Relaxed point defects in Nb2O5 (C2/m)

Each is one defect in a periodic cell, named by the atoms that it adds and removes. Nearby atoms may have rearranged, and its site needn't be the most stable one. Unless it was free, the lattice is the bulk crystal's, which may come from another functional.

One interstitial O atom (Nb18O46, charge -1, atomic moments summing to 0.8 μB), loosely relaxed in r2SCAN:
64
Lattice="-6.4971 -5.7359 3.9818 6.4971 -5.7359 -3.9818 6.3494 -5.7359 7.965" pbc="T T T"
O 4.572 -5.708 -2.034
Nb 4.508 -9.566 -0.241
Nb 4.504 -5.808 -0.232
O 0 -8.887 0.018
O 3.994 -7.674 0.023
O 0.002 -6.49 0.006
O 6.426 -5.86 0.048
O 4.064 -3.835 0.002
O 0.002 -3.621 0.028
O 0.001 -0.345 0.037
O 2.429 -9.619 0.073
O 2.424 -5.731 0.074
Nb 1.568 -7.694 0.189
Nb 1.869 -3.86 0.301
O 4.526 -9.586 1.949
O -1.934 -7.656 1.92
O -1.949 -3.815 1.939
O 1.857 -7.661 2.028
O 4.535 -5.657 1.952
O 1.897 -11.465 2.102
O 8.319 -9.598 2.093
O 1.906 -3.804 2.106
Nb 4.554 -9.609 3.748
Nb -1.934 -7.682 3.745
Nb 4.556 -5.776 3.747
Nb 4.511 -13.425 3.771
Nb 10.989 -11.508 3.75
O 4.019 -11.504 4.031
O 8.785 -11.511 4.036
O 2.33 -9.584 3.974
O 6.424 -9.609 4.009
O 10.416 -9.623 3.982
O -4.061 -7.669 4.031
O -0.05 -7.694 4.033
O 4.014 -7.674 3.957
O 6.429 -5.869 3.998
O -2.43 -5.773 3.99
O 2.337 -5.771 3.984
O -0.068 -3.877 4.014
O 4.017 -3.852 4.04
O 2.336 -13.411 4.063
Nb 1.799 -11.511 4.278
Nb 8.348 -9.565 4.286
Nb 1.843 -7.689 4.261
Nb -4.639 -5.773 4.275
Nb 1.805 -3.87 4.277
O 4.435 -9.532 5.916
O 4.473 -5.726 5.924
O 4.494 -13.401 5.989
O -2.017 -7.666 5.952
O 8.298 -13.39 6.105
O 1.836 -11.4 6.073
O 8.296 -9.563 6.087
O 1.876 -7.662 6.058
Nb 4.486 -9.599 7.721
Nb 4.764 -13.429 7.807
O 2.362 -13.41 8.005
O 3.929 -11.463 7.964
O 2.283 -9.57 8.024
O -0.09 -7.696 7.976
O 3.916 -7.67 7.975
Nb 1.849 -11.54 8.262
Nb 1.792 -7.682 8.259
O 1.789 -11.443 10.065
